Relaxed structures from a DFT study of gaseous ZrCl2(NEt2); name: dichloro(diethylamido)zirconium

They can include metastable forms and fragments. An ion may have rearranged or come apart. Learned potentials proposed many of the starting structures.

The neutral form of ZrCl2(NEt2) (4 C, 2 Cl, 10 H, 1 N and 1 Zr atoms, doublet), relaxed in ωB97X-D3(BJ):
18
pbc="F F F"
Zr 0.209 0.731 2.081
Cl -0.57 2.932 2.495
Cl 1.632 -0.37 3.606
C -1.001 1.513 -1.465
C -1.319 0.611 -0.275
N -0.158 -0.076 0.297
C 0.414 -1.13 -0.523
C 1.535 -1.857 0.206
H -1.911 2.022 -1.818
H -0.59 0.937 -2.308
H -0.265 2.28 -1.18
H -1.786 1.232 0.519
H -2.09 -0.135 -0.544
H -0.383 -1.847 -0.801
H 0.801 -0.708 -1.469
H 1.168 -2.332 1.13
H 2.346 -1.162 0.48
H 1.968 -2.642 -0.432

The cation of ZrCl2(NEt2) (4 C, 2 Cl, 10 H, 1 N and 1 Zr atoms, charge +1, singlet), relaxed in ωB97X-D3(BJ):
18
pbc="F F F"
Zr 0.053 0.12 1.726
Cl 2.008 1.013 2.535
Cl -0.462 -1.967 2.55
C -2.056 1.024 0.782
C -1.344 0.493 -0.49
N 0.023 0.032 -0.197
C 0.842 -0.422 -1.317
C 2.19 -0.916 -0.815
H -3.032 1.452 0.518
H -1.53 1.887 1.262
H -2.326 0.241 1.531
H -1.95 -0.32 -0.924
H -1.298 1.324 -1.211
H 0.297 -1.227 -1.841
H 0.967 0.413 -2.028
H 2.065 -1.747 -0.099
H 2.757 -0.106 -0.332
H 2.795 -1.295 -1.651

The anion of ZrCl2(NEt2) (4 C, 2 Cl, 10 H, 1 N and 1 Zr atoms, charge -1, singlet), relaxed in ωB97X-D3(BJ):
18
pbc="F F F"
Zr 0.27 0.767 2.108
Cl -0.393 3.098 2.252
Cl 1.5 -0.495 3.752
C -1.057 1.51 -1.427
C -1.32 0.568 -0.247
N -0.133 -0.075 0.291
C 0.444 -1.096 -0.547
C 1.541 -1.861 0.184
H -1.994 1.981 -1.77
H -0.616 0.973 -2.283
H -0.358 2.306 -1.123
H -1.8 1.15 0.566
H -2.076 -0.194 -0.534
H -0.346 -1.809 -0.873
H 0.867 -0.666 -1.479
H 1.14 -2.362 1.079
H 2.332 -1.171 0.521
H 1.997 -2.623 -0.471

The neutral form of ZrCl(NEt2) (4 C, 1 Cl, 10 H, 1 N and 1 Zr atoms, triplet), relaxed in ωB97X-D3(BJ):
17
pbc="F F F"
Zr 2.028 -1.351 0.021
Cl 4.272 -0.574 0.027
C -1.778 -1.218 -0.988
C -0.822 -1.315 0.2
N 0.281 -0.355 0.186
C -0.105 1.034 0.357
C 1.119 1.934 0.464
H -2.538 -2.015 -0.944
H -1.228 -1.312 -1.938
H -2.307 -0.253 -0.997
H -1.385 -1.235 1.151
H -0.392 -2.347 0.211
H -0.728 1.136 1.268
H -0.733 1.371 -0.489
H 1.748 1.648 1.324
H 1.741 1.867 -0.445
H 0.825 2.986 0.593

The cation of ZrCl(NEt2) (4 C, 1 Cl, 10 H, 1 N and 1 Zr atoms, charge +1, doublet), relaxed in ωB97X-D3(BJ):
17
pbc="F F F"
Zr 1.746 -0.518 0.558
Cl 1.945 -2.512 1.688
C -1.577 -1.77 0.709
C -1.421 -0.429 0.013
N -0.025 0.004 -0.003
C 0.239 1.293 -0.664
C 1.74 1.663 -0.634
H -2.633 -2.075 0.708
H -1.244 -1.717 1.758
H -1 -2.556 0.197
H -1.777 -0.486 -1.031
H -2.019 0.348 0.52
H -0.324 2.097 -0.16
H -0.084 1.25 -1.717
H 2.138 1.829 0.4
H 2.386 0.952 -1.211
H 1.909 2.627 -1.132

The anion of ZrCl(NEt2) (4 C, 1 Cl, 10 H, 1 N and 1 Zr atoms, charge -1, doublet), relaxed in ωB97X-D3(BJ):
17
pbc="F F F"
Zr 2.311 -0.856 -0.226
Cl 4.544 0.089 -0.335
C -1.507 -1.577 -0.896
C -0.457 -1.435 0.212
N 0.367 -0.242 0.141
C -0.343 0.986 0.395
C 0.605 2.178 0.47
H -2.055 -2.531 -0.799
H -1.02 -1.551 -1.883
H -2.247 -0.76 -0.86
H -0.953 -1.513 1.205
H 0.21 -2.328 0.156
H -0.911 0.91 1.35
H -1.103 1.191 -0.39
H 1.346 2.036 1.273
H 1.163 2.29 -0.474
H 0.05 3.113 0.661
